Relaxed structures from a DFT study of these cases:
- (cyclopentadienyl)tris(dimethylamido)hafnium adsorbed on a full inhibitor layer of butylamine (bound by BuNH2 → C4H11N*; 1.7 per nm²) on amorphous Si3N4 with 4.3 NH2 and 4.3 NH per nm²
- the reaction [C4H10N]H* + HfCp(NMe2)3 → [C4H10N]Hf(C5H5)(NMe2)2* + HNMe2 (HfCp(NMe2)3 = (cyclopentadienyl)tris(dimethylamido)hafnium) at a full inhibitor layer of butylamine (bound by BuNH2 → C4H11N*; 1.7 per nm²) on amorphous Si3N4 with 4.3 NH2 and 4.3 NH per nm²
- the reaction N-H* + HfCp(NMe2)3 → N-Hf(C5H5)(NMe2)2* + HNMe2 (HfCp(NMe2)3 = (cyclopentadienyl)tris(dimethylamido)hafnium) at a full inhibitor layer of butylamine (bound by BuNH2 → C4H11N*; 1.7 per nm²) on amorphous Si3N4 with 4.3 NH2 and 4.3 NH per nm²
- (cyclopentadienyl)tris(dimethylamido)hafnium adsorbed on a full inhibitor layer of butylamine (bound by BuNH2 → C4H11N*; 1.7 per nm²), less one molecule per cell, on amorphous Si3N4 with 4.3 NH2 and 4.3 NH per nm²
- the reaction [C4H10N]H* + HfCp(NMe2)3 → [C4H10N]Hf(C5H5)(NMe2)2* + HNMe2 (HfCp(NMe2)3 = (cyclopentadienyl)tris(dimethylamido)hafnium) at a full inhibitor layer of butylamine (bound by BuNH2 → C4H11N*; 1.7 per nm²), less one molecule per cell, on amorphous Si3N4 with 4.3 NH2 and 4.3 NH per nm²
- the reaction N-H* + HfCp(NMe2)3 → N-Hf(C5H5)(NMe2)2* + HNMe2 (HfCp(NMe2)3 = (cyclopentadienyl)tris(dimethylamido)hafnium) at a full inhibitor layer of butylamine (bound by BuNH2 → C4H11N*; 1.7 per nm²), less one molecule per cell, on amorphous Si3N4 with 4.3 NH2 and 4.3 NH per nm²

They can include metastable forms and reference structures, such as a clean host or a free molecule. Learned potentials proposed many of the starting structures, and made any amorphous part.

A slab (C19H73HfN51Si31), relaxed in r2SCAN+rVV10 with the first 39 atoms held:
175
Lattice="10.7284 0 0 0.5929 10.8538 0 0 0 30" pbc="T T F"
H 2.188 4.547 6
H 5.754 2.33 6.18
H 10.494 4.261 6.169
H 3.997 7.335 6.398
H 6.981 8.052 6.417
H 3.483 2.948 6.589
H 6.258 10.457 6.727
H 5.228 4.859 6.786
Si 1.007 4.577 6.898
H 1.956 8.568 7.009
H 10.335 1.802 7.178
N 3.734 6.919 7.282
Si 5.192 1.868 7.478
N 3.711 2.662 7.536
N 8.811 6.255 7.483
H 2.967 10.382 7.474
N 5.474 0.144 7.553
H 8.732 0.884 7.606
H 11.187 8.916 7.608
N 0.959 6.191 7.706
Si 7.428 7.49 7.714
N 8.138 0.096 7.828
Si 4.791 5.75 7.882
Si 2.231 7.385 7.867
N 10.335 8.554 8.019
N 1.193 3.546 8.275
Si 10.277 6.88 8.401
N 3.258 10.443 8.433
Si 10.619 2.415 8.501
N 6.178 6.616 8.522
Si 6.697 0.455 8.707
N 6.376 2.136 8.839
Si 2.889 3.427 8.774
Si 9.291 9.658 8.783
Si 8.696 4.95 8.914
N 7.897 8.588 8.904
N 9.094 3.269 8.985
N 3.942 4.813 9.137
N 2.371 7.853 9.543
Si 2.184 0.785 9.608
N 0.472 1.075 9.574
Si 3.487 9.255 9.633
Si 7.547 2.989 9.758
N 9.807 5.956 9.773
N 7.275 4.702 9.925
N 3.028 2.244 10.03
N 5.019 8.69 10.046
Si 6.713 8.967 10.101
Si 6.46 6.217 10.218
N 7.047 10.661 10.292
N 9.628 10.384 10.416
Si 3.928 5.063 10.849
N 3.246 10.525 10.821
Si 10.571 0.047 11.006
Si 1.935 7.067 11.139
Si 7.771 0.385 11.248
N 8.094 2.125 11.157
N 5.042 6.254 11.217
N 7.054 7.629 11.161
N 2.313 5.315 11.309
Si 10.028 5.68 11.427
Si 4.726 7.908 11.621
Si 3.581 2.396 11.688
N 10.57 4.037 11.709
H 5.544 3.663 11.764
N 4.539 3.766 11.759
N 11.085 6.965 11.833
N 0.9 9.525 11.919
Si 9.548 2.662 12.081
N 3.056 7.939 12.165
N 10.533 1.254 12.272
Si 4.115 10.6 12.288
N 4.517 1.128 12.39
Si 1.43 4.222 12.396
N 8.638 5.806 12.392
H 6.144 9.517 12.628
N 2.18 2.66 12.688
Si 7.889 7.32 12.663
Si 10.527 8.413 12.696
N 5.164 9.253 12.688
N 7.288 0.257 12.913
H 8.441 5.028 13.009
N 8.915 8.56 13.032
Si 2.135 9.118 13.203
Si 1.209 1.335 13.344
H 8.159 10.15 13.256
Si 5.914 1.147 13.395
N 2.824 10.746 13.436
N 8.921 3.083 13.658
H 6.051 6.27 13.658
H 7.032 3.182 13.871
H 5.371 3.326 13.943
N 6.687 7.021 13.916
N 6.155 2.694 14.049
N 1.285 4.892 14
H 1.159 5.899 13.999
H 8.606 2.22 14.092
N 0.817 8.526 14.121
H 9.701 3.438 14.206
H 4.336 8.773 14.309
H 2.081 4.662 14.582
H 5.694 10.09 14.579
H 3.892 6.568 14.732
H 10.344 1.243 14.827
H 7.127 6.754 14.79
N 3.449 8.594 14.8
N 5.37 0.175 14.893
N 0.551 1.649 14.923
H 0.873 7.852 14.867
H 4.508 0.623 15.237
H 3.41 2.628 15.307
H 7.326 8.959 15.304
H 8.72 9.978 15.34
C 3.589 7.306 15.481
H 3.329 9.326 15.493
H 2.444 0.233 15.933
H 9.684 4.432 15.92
H 2.618 6.988 15.877
C 7.825 9.721 15.913
C 6.291 0.05 16.07
H 8.749 2.157 16.101
H 6.795 1.012 16.175
H 9.624 7.756 16.235
H 5.491 7.932 16.246
H 0.995 9.865 16.194
C 3.471 2.172 16.288
H 7.983 4.311 16.432
H 5.632 5.526 16.382
C 2.913 0.901 16.646
H 1.125 4.998 16.605
C 4.609 7.395 16.612
C 9.017 4.07 16.703
H 8.094 7 16.658
N 9.178 2.612 16.905
H 6.243 10.78 16.946
Hf 0.766 1.857 16.98
C 8.851 7.709 17.006
C 5.017 6.031 17.138
H 4.119 5.418 17.243
C 8.23 9.083 17.237
C 1.011 9.766 17.283
C 4.184 2.637 17.402
H 4.185 8 17.426
H 4.739 3.559 17.452
H 11 9.001 17.545
H 9.273 4.57 17.634
H 1.996 9.366 17.586
C 1.269 4.893 17.683
H 8.936 9.732 17.765
N 0.12 0.172 17.945
H 2.29 5.22 17.929
H 9.288 7.299 17.92
H 7.351 8.987 17.887
C 3.253 0.646 18.003
H 7.369 2.559 18.036
C 8.403 2.203 18.093
N 1.052 3.53 18.104
H 8.417 1.119 18.18
H 0.582 5.595 18.183
H 6.654 6.688 18.408
C 4.04 1.715 18.452
C 5.749 6.081 18.472
H 3.575 10.62 18.571
H 6.041 5.083 18.808
H 8.876 2.635 18.977
H 5.112 6.519 19.245
H 4.445 1.823 19.45
C 11.256 10.821 19.363
C 1.313 3.376 19.519
H 10.462 10.084 19.557
H 1.234 2.329 19.826
H 2.336 3.696 19.768
H 10.376 0.892 19.869
H 1.442 10.443 19.85
H 0.614 3.965 20.133

A slab (C8H50N48Si31), relaxed in r2SCAN+rVV10 with the first 39 atoms held:
137
Lattice="10.7284 0 0 0.5929 10.8538 0 0 0 27.5" pbc="T T F"
H 2.188 4.547 6
H 5.754 2.33 6.18
H 10.494 4.261 6.169
H 3.997 7.335 6.398
H 6.981 8.052 6.417
H 3.483 2.948 6.589
H 6.258 10.457 6.727
H 5.228 4.859 6.786
Si 1.007 4.577 6.898
H 1.956 8.568 7.009
H 10.335 1.802 7.178
N 3.734 6.919 7.282
Si 5.192 1.868 7.478
N 3.711 2.662 7.536
N 8.811 6.255 7.483
H 2.967 10.382 7.474
N 5.474 0.144 7.553
H 8.732 0.884 7.605
H 11.187 8.916 7.608
N 0.959 6.191 7.706
Si 7.428 7.49 7.714
N 8.138 0.096 7.828
Si 4.791 5.75 7.882
Si 2.231 7.385 7.867
N 10.335 8.554 8.019
N 1.193 3.546 8.275
Si 10.277 6.88 8.401
N 3.258 10.443 8.433
Si 10.619 2.415 8.501
N 6.178 6.616 8.522
Si 6.697 0.455 8.707
N 6.376 2.136 8.839
Si 2.889 3.427 8.774
Si 9.291 9.658 8.783
Si 8.696 4.95 8.914
N 7.897 8.588 8.904
N 9.094 3.269 8.985
N 3.942 4.813 9.137
N 2.371 7.853 9.543
Si 2.187 0.783 9.604
N 0.476 1.081 9.582
Si 3.483 9.254 9.633
Si 7.553 2.986 9.768
N 9.801 5.961 9.776
N 7.278 4.703 9.933
N 3.051 2.231 10.006
N 5.016 8.69 10.039
Si 6.709 8.971 10.099
Si 6.461 6.219 10.222
N 7.044 10.662 10.287
N 9.627 10.394 10.415
Si 3.924 5.063 10.85
N 3.243 10.526 10.822
Si 10.568 0.058 11.009
Si 1.924 7.072 11.14
N 8.089 2.13 11.183
N 5.04 6.253 11.22
N 7.048 7.638 11.168
Si 7.765 0.384 11.251
N 2.309 5.317 11.317
Si 10.009 5.687 11.433
Si 4.723 7.908 11.615
Si 3.594 2.388 11.658
H 5.554 3.645 11.664
N 10.536 4.04 11.706
N 4.553 3.761 11.75
N 11.072 6.973 11.837
N 0.912 9.529 11.904
Si 9.534 2.658 12.145
N 3.053 7.939 12.159
N 10.532 1.253 12.293
Si 4.12 10.586 12.283
N 4.515 1.119 12.377
Si 1.411 4.197 12.361
N 8.625 5.83 12.414
N 2.176 2.648 12.607
H 6.137 9.508 12.623
Si 7.886 7.355 12.675
Si 10.53 8.436 12.696
N 5.159 9.242 12.686
N 7.265 0.22 12.9
H 8.362 5.042 12.988
N 8.922 8.587 13.036
Si 2.138 9.115 13.201
H 8.182 10.121 13.25
Si 1.241 1.322 13.313
Si 5.91 1.123 13.377
N 2.844 10.729 13.455
N 8.99 3.078 13.757
H 5.464 3.348 13.767
H 6.074 6.379 13.84
H 7.095 3.036 14.021
N 1.22 4.777 13.998
H 0.926 5.747 14.045
N 6.735 7.136 13.987
N 6.144 2.653 14.051
N 0.813 8.555 14.114
H 9.644 3.733 14.179
H 3.592 6.484 14.344
H 8.979 2.256 14.354
H 4.351 8.682 14.415
H 2.062 4.671 14.551
H 6.08 9.949 14.659
H 7.237 6.94 14.846
N 3.427 8.481 14.815
N 5.346 0.087 14.882
H 4.327 0.203 14.935
N 0.783 1.679 14.941
H 0.803 7.942 14.911
H 0.692 2.661 15.169
C 3.384 7.078 15.239
H 7.942 0.444 15.318
H 2.362 6.837 15.542
H 1.342 1.212 15.639
H 4.632 4.71 15.629
H 3.247 9.109 15.592
H 5.344 7.075 16.106
H 8.141 9.786 16.089
C 7.452 0.02 16.198
C 5.985 0.41 16.195
H 5.873 1.486 16.339
C 4.344 6.71 16.359
C 4.385 5.201 16.578
H 3.385 4.846 16.854
H 6.022 10.737 16.974
H 9.241 0.261 17.329
H 6.404 5.074 17.349
H 4.045 7.213 17.289
C 8.181 0.496 17.45
H 8.117 1.589 17.503
C 5.393 4.776 17.635
H 5.396 3.693 17.773
H 5.169 5.235 18.601
H 8.289 9.649 18.704
C 8.256 10.74 18.747
H 6.632 0.178 18.957
H 8.267 0.202 19.599

A slab (C19H73HfN51Si31), relaxed in r2SCAN+rVV10 with the first 39 atoms held:
175
Lattice="10.7284 0 0 0.5929 10.8538 0 0 0 30" pbc="T T F"
H 2.188 4.547 6
H 5.754 2.33 6.18
H 10.494 4.261 6.169
H 3.997 7.335 6.398
H 6.981 8.052 6.417
H 3.483 2.948 6.589
H 6.258 10.457 6.727
H 5.228 4.859 6.786
Si 1.007 4.577 6.898
H 1.956 8.568 7.009
H 10.335 1.802 7.178
N 3.734 6.919 7.282
Si 5.192 1.868 7.478
N 3.711 2.662 7.536
N 8.811 6.255 7.483
H 2.967 10.382 7.474
N 5.474 0.144 7.553
H 8.732 0.884 7.606
H 11.187 8.916 7.608
N 0.959 6.191 7.706
Si 7.428 7.49 7.714
N 8.138 0.096 7.828
Si 4.791 5.75 7.882
Si 2.231 7.385 7.867
N 10.335 8.554 8.019
N 1.193 3.546 8.275
Si 10.277 6.88 8.401
N 3.258 10.443 8.433
Si 10.619 2.415 8.501
N 6.178 6.616 8.522
Si 6.697 0.455 8.707
N 6.376 2.136 8.839
Si 2.889 3.427 8.774
Si 9.291 9.658 8.783
Si 8.696 4.95 8.914
N 7.897 8.588 8.904
N 9.094 3.269 8.985
N 3.942 4.813 9.137
N 2.371 7.853 9.543
Si 2.199 0.777 9.612
N 0.481 1.082 9.573
Si 3.499 9.247 9.629
Si 7.549 2.99 9.771
N 9.804 5.96 9.775
N 7.281 4.707 9.935
N 3.064 2.224 10.003
N 5.027 8.675 10.039
Si 6.715 8.972 10.11
Si 6.47 6.227 10.229
N 7.023 10.669 10.287
N 9.592 10.43 10.395
N 3.267 10.515 10.828
Si 3.95 5.048 10.852
Si 10.523 0.112 10.963
Si 1.947 7.033 11.125
N 8.08 2.14 11.192
N 5.05 6.25 11.23
N 7.059 7.645 11.19
Si 7.736 0.397 11.255
N 2.328 5.295 11.312
Si 10.013 5.676 11.43
Si 4.742 7.907 11.627
Si 3.617 2.375 11.659
N 4.575 3.743 11.739
N 10.541 4.033 11.705
H 5.58 3.651 11.759
N 11.095 6.952 11.825
N 0.843 9.547 11.81
N 3.054 7.953 12.139
Si 9.526 2.664 12.156
N 10.525 1.256 12.286
Si 4.158 10.572 12.295
N 4.527 1.11 12.402
Si 1.421 4.184 12.358
N 8.639 5.828 12.42
N 2.186 2.635 12.588
Si 7.908 7.355 12.705
Si 10.561 8.397 12.69
N 5.152 9.219 12.709
H 6.138 9.457 12.715
N 7.264 0.203 12.903
Si 2.079 9.206 12.947
H 8.357 5.04 12.984
N 8.975 8.566 13.067
Si 1.244 1.325 13.301
H 8.208 10.127 13.266
Si 5.906 1.08 13.427
N 2.834 10.703 13.428
N 8.987 3.08 13.767
H 5.453 3.309 13.866
N 1.212 4.756 13.991
H 6.059 6.488 13.958
N 6.79 7.185 14.026
N 6.153 2.611 14.081
H 7.098 3.005 14.059
H 0.784 5.672 14.051
N 0.979 8.513 14.057
H 9.621 3.753 14.189
H 8.987 2.264 14.373
H 1.232 7.66 14.535
H 2.056 4.757 14.551
H 6.214 9.877 14.761
N 5.377 0.008 14.919
N 0.782 1.711 14.91
H 7.249 7.096 14.924
H 4.235 7.177 14.859
H 4.945 10.841 14.967
H 0.644 2.704 15.066
H 7.861 0.57 15.272
H 4.283 4.345 15.455
H 2.687 6.691 15.512
H 1.414 1.368 15.617
H 3.297 9.097 15.729
C 3.674 7.097 15.798
C 5.938 0.478 16.229
C 7.45 0.332 16.257
H 5.664 1.527 16.315
N 3.543 8.404 16.432
H 8.304 10.139 16.437
H 2.902 4.5 16.53
C 3.989 4.634 16.472
H 1.165 8.226 16.532
H 10.954 6.038 16.61
C 4.337 6.091 16.733
H 5.423 6.215 16.707
H 9.51 8.066 16.726
H 3.097 0.776 16.792
H 1.145 10.789 16.836
H 7.891 2.288 17.006
H 6.045 10.76 17.023
H 6.117 8.319 17.068
H 9.191 1.137 17.216
C 8.105 1.25 17.287
H 4.309 2.693 17.404
H 5.744 3.729 17.373
N 0.791 7.933 17.432
H 10.176 9.547 17.427
C 4.657 3.721 17.491
H 1.771 6.074 17.506
C 0.759 6.471 17.47
C 10.161 8.462 17.519
C 1.19 0.061 17.699
C 2.533 0.505 17.674
H 4.038 6.322 17.765
C 6.376 8.378 18.127
H 7.203 9.097 18.242
H 10.977 6.149 18.378
H 6.777 7.396 18.436
Hf 3.229 8.916 18.418
H 4.428 4.055 18.506
H 9.721 8.198 18.485
C 7.656 1.007 18.723
H 6.581 1.164 18.843
N 5.228 8.758 18.912
C 3.025 0.507 18.998
C 1.445 10.645 19.043
H 8.468 10.837 19.037
H 4.024 0.775 19.307
H 8.166 1.683 19.412
H 11.219 10.286 19.396
C 1.985 0.062 19.846
N 2.739 7.504 19.857
H 4.608 6.551 19.981
H 0.732 8.108 20.066
C 5.636 9.046 20.272
H 6.315 9.912 20.323
H 3.22 5.516 20.371
H 1.041 6.428 20.525
C 3.63 6.535 20.46
C 1.459 7.447 20.535
H 6.169 8.195 20.726
H 4.772 9.255 20.907
H 2.637 10.798 20.917
H 3.774 6.721 21.537
H 1.548 7.737 21.595

A slab (C17H66HfN50Si31), relaxed in r2SCAN+rVV10 with the first 39 atoms held:
165
Lattice="10.7284 0 0 0.5929 10.8538 0 0 0 30" pbc="T T F"
H 2.188 4.547 6
H 5.754 2.33 6.18
H 10.494 4.261 6.169
H 3.997 7.335 6.398
H 6.981 8.052 6.417
H 3.483 2.948 6.589
H 6.258 10.457 6.727
H 5.228 4.859 6.786
Si 1.007 4.577 6.898
H 1.956 8.568 7.009
H 10.335 1.802 7.178
N 3.734 6.919 7.282
Si 5.192 1.868 7.478
N 3.711 2.662 7.536
N 8.811 6.255 7.483
H 2.967 10.382 7.474
N 5.474 0.144 7.553
H 8.732 0.884 7.606
H 11.187 8.916 7.608
N 0.959 6.191 7.706
Si 7.428 7.49 7.714
N 8.138 0.096 7.828
Si 4.791 5.75 7.882
Si 2.231 7.385 7.867
N 10.335 8.554 8.019
N 1.193 3.546 8.275
Si 10.277 6.88 8.401
N 3.258 10.443 8.433
Si 10.619 2.415 8.501
N 6.178 6.616 8.522
Si 6.697 0.455 8.707
N 6.376 2.136 8.839
Si 2.889 3.427 8.774
Si 9.291 9.658 8.783
Si 8.696 4.95 8.914
N 7.897 8.588 8.904
N 9.094 3.269 8.985
N 3.942 4.813 9.137
N 2.371 7.853 9.543
Si 2.205 0.782 9.614
N 0.487 1.086 9.575
Si 3.495 9.249 9.627
Si 7.547 2.992 9.771
N 9.799 5.963 9.779
N 7.283 4.709 9.936
N 3.07 2.228 10.012
N 5.023 8.674 10.03
Si 6.711 8.973 10.104
Si 6.468 6.225 10.228
N 7.021 10.669 10.285
N 9.596 10.432 10.387
N 3.274 10.519 10.828
Si 3.952 5.039 10.853
Si 10.527 0.11 10.958
Si 1.945 7.027 11.124
Si 7.741 0.4 11.243
N 8.077 2.141 11.19
N 5.047 6.246 11.23
N 7.049 7.648 11.187
N 2.328 5.289 11.306
Si 10.005 5.676 11.436
Si 4.732 7.904 11.612
Si 3.628 2.368 11.675
N 4.579 3.739 11.747
N 10.534 4.031 11.701
N 11.096 6.943 11.83
N 0.853 9.535 11.783
H 5.581 3.678 11.854
N 3.051 7.946 12.142
Si 9.523 2.659 12.156
N 10.524 1.249 12.284
Si 4.154 10.572 12.3
N 4.536 1.101 12.435
Si 1.417 4.179 12.351
N 8.632 5.839 12.432
N 2.184 2.628 12.589
Si 7.904 7.372 12.697
Si 10.564 8.399 12.677
N 5.147 9.211 12.698
H 6.131 9.456 12.673
N 7.29 0.185 12.886
Si 2.075 9.209 12.943
H 8.339 5.047 12.986
N 8.979 8.579 13.035
H 8.245 10.091 13.218
Si 1.242 1.324 13.308
Si 5.931 1.026 13.448
N 2.831 10.7 13.428
N 8.98 3.077 13.765
H 5.451 3.224 14.036
N 1.219 4.75 13.984
H 0.884 5.705 14.047
H 5.971 6.713 13.988
N 6.804 7.283 14.045
N 0.954 8.563 14.044
H 7.106 2.94 14.127
N 6.17 2.527 14.176
H 9.615 3.757 14.176
H 9.019 2.261 14.371
H 2.058 4.671 14.544
H 3.794 6.477 14.481
H 6.298 9.723 14.634
H 1.15 7.838 14.716
N 0.772 1.741 14.902
H 7.281 7.077 14.914
N 6.081 10.697 14.891
H 5.065 10.687 15.008
H 0.717 2.736 15.087
H 8.028 0.345 15.195
H 3.863 8.576 15.184
H 3.842 3.688 15.51
C 3.644 6.568 15.564
H 1.22 1.268 15.669
H 2.6 6.271 15.744
H 5.524 5.513 15.874
N 3.834 7.96 15.988
C 7.649 0.003 16.161
C 6.136 0.169 16.207
H 8.509 9.795 16.22
H 1.356 10.039 16.211
C 4.529 5.583 16.33
H 3.132 0.433 16.376
H 5.881 1.204 16.424
C 3.927 4.193 16.481
H 2.904 4.291 16.865
H 6.272 10.377 16.962
H 9.422 0.707 17.13
H 8.111 1.867 17.111
H 5.774 3.238 17.07
H 6.427 7.67 17.117
C 1.89 10.269 17.125
C 2.57 0.041 17.212
C 8.341 0.805 17.261
H 4.686 5.978 17.34
H 0.843 7.337 17.281
C 4.751 3.343 17.437
H 4.323 2.348 17.564
H 0.974 5.633 17.726
Hf 3.509 8.5 17.924
C 1.091 6.659 18.105
C 6.569 7.809 18.189
H 7.379 8.538 18.338
H 4.796 3.815 18.423
C 1.487 9.947 18.437
C 2.942 0.11 18.577
N 2.437 6.893 18.586
H 6.914 6.854 18.616
C 7.958 0.397 18.677
H 0.572 9.446 18.714
N 5.335 8.254 18.808
H 6.888 0.526 18.865
H 11.062 6.803 18.893
H 8.79 10.2 18.86
H 3.861 0.519 18.97
H 2.691 4.913 19.273
C 2.503 10.367 19.333
H 8.496 0.991 19.418
C 2.795 5.951 19.624
H 3.832 6.1 19.933
C 5.544 8.561 20.209
H 6.291 9.357 20.35
H 2.485 10.253 20.407
H 2.154 6.054 20.514
H 4.615 8.885 20.686
H 5.902 7.68 20.764

A slab (C15H62HfN50Si31), relaxed in r2SCAN+rVV10 with the first 39 atoms held:
159
Lattice="10.7284 0 0 0.5929 10.8538 0 0 0 27.5" pbc="T T F"
H 2.188 4.547 6
H 5.754 2.33 6.18
H 10.494 4.261 6.169
H 3.997 7.335 6.398
H 6.981 8.052 6.417
H 3.483 2.948 6.589
H 6.258 10.457 6.727
H 5.228 4.859 6.786
Si 1.007 4.577 6.898
H 1.956 8.568 7.009
H 10.335 1.802 7.178
N 3.734 6.919 7.282
Si 5.192 1.868 7.478
N 3.711 2.662 7.536
N 8.811 6.255 7.483
H 2.967 10.382 7.474
N 5.474 0.144 7.553
H 8.732 0.884 7.605
H 11.187 8.916 7.608
N 0.959 6.191 7.706
Si 7.428 7.49 7.714
N 8.138 0.096 7.828
Si 4.791 5.75 7.882
Si 2.231 7.385 7.867
N 10.335 8.554 8.019
N 1.193 3.546 8.275
Si 10.277 6.88 8.401
N 3.258 10.443 8.433
Si 10.619 2.415 8.501
N 6.178 6.616 8.522
Si 6.697 0.455 8.707
N 6.376 2.136 8.839
Si 2.889 3.427 8.774
Si 9.291 9.658 8.783
Si 8.696 4.95 8.914
N 7.897 8.588 8.904
N 9.094 3.269 8.985
N 3.942 4.813 9.137
N 2.371 7.853 9.543
Si 2.2 0.778 9.613
N 0.482 1.075 9.572
Si 3.505 9.244 9.627
Si 7.538 2.996 9.785
N 9.805 5.964 9.775
N 7.285 4.71 9.924
N 3.042 2.236 10.017
N 5.031 8.674 10.057
Si 6.724 8.964 10.109
Si 6.474 6.217 10.23
N 7.022 10.665 10.29
N 9.589 10.43 10.402
Si 3.966 5.039 10.845
N 3.286 10.514 10.82
Si 10.528 0.104 10.96
Si 1.954 7.037 11.137
N 8.095 2.136 11.197
N 5.059 6.24 11.249
N 7.076 7.635 11.174
Si 7.732 0.4 11.26
N 2.35 5.305 11.338
Si 10.02 5.672 11.423
N 4.651 3.695 11.606
Si 4.759 7.899 11.637
Si 3.629 2.384 11.656
N 10.562 4.028 11.685
N 11.098 6.95 11.836
N 0.85 9.529 11.788
Si 9.551 2.66 12.14
N 3.071 7.954 12.157
N 10.555 1.251 12.286
Si 4.176 10.57 12.285
N 4.532 1.118 12.401
H 5.318 3.836 12.351
Si 1.426 4.196 12.376
N 8.632 5.801 12.401
N 2.214 2.657 12.639
H 6.173 9.503 12.629
Si 7.914 7.325 12.701
Si 10.547 8.403 12.69
N 5.199 9.219 12.731
N 7.241 0.231 12.917
Si 2.079 9.209 12.943
H 8.473 5.064 13.076
N 8.953 8.566 13.061
Si 1.283 1.32 13.299
H 8.185 10.17 13.298
Si 5.905 1.149 13.43
N 2.853 10.694 13.4
N 9.026 3.092 13.752
H 6.155 6.238 13.802
H 7.15 3.096 14.002
N 1.11 4.775 13.986
H 0.659 5.682 14.019
N 6.825 6.969 14.013
N 0.952 8.576 14.05
N 6.229 2.659 14.076
H 9.718 3.697 14.192
H 8.891 2.28 14.344
H 6.308 7.747 14.397
H 5.539 3.219 14.556
H 4.045 5.183 14.562
H 5.612 10.09 14.606
H 1.846 4.764 14.677
H 1.135 7.848 14.724
N 5.189 0.206 14.915
N 0.974 1.629 14.965
H 4.242 0.575 15.052
H 4.051 7.42 15.064
H 0.46 2.466 15.2
H 7.942 0.449 15.51
H 0.601 0.832 15.466
C 4.249 4.733 15.527
H 3.445 9.017 15.494
H 7.981 9.647 15.504
H 2.721 3.092 15.647
C 4.002 8.147 15.873
C 3.544 3.638 16.093
H 10.268 6.29 16.112
H 5.033 8.485 16.089
C 7.944 10.579 16.081
C 5.93 0.234 16.214
H 6.001 5.898 16.261
C 5.278 5.112 16.428
H 10.461 3.936 16.536
H 10.368 9.515 16.532
H 5.919 1.269 16.559
H 0.639 7.42 16.932
H 5.956 10.481 16.926
C 10.843 6.47 17.035
H 9.959 0.321 17.097
N 3.374 7.606 17.059
N 1.052 5.393 17.303
C 10.099 10.208 17.333
C 4.123 3.362 17.353
C 0.347 4.136 17.428
C 8.587 10.353 17.446
H 2.42 9.43 17.54
H 1.038 3.299 17.559
C 5.196 4.267 17.556
Hf 3.051 5.656 17.585
H 10.11 6.574 17.85
H 8.153 9.456 17.901
H 3.798 2.599 18.046
C 3.09 8.684 17.994
H 7.751 0.333 18.116
H 10.389 4.145 18.289
H 4.012 9.213 18.289
H 10.545 9.854 18.265
H 5.834 4.305 18.426
H 2.618 8.303 18.9
N 3.097 5.781 19.619
H 5.106 6.408 19.58
H 1.115 5.256 20.04
C 4.32 6.153 20.298
C 2.034 5.519 20.564
H 4.702 5.346 20.943
H 4.169 7.036 20.938
H 1.829 6.403 21.188
H 2.287 4.696 21.25
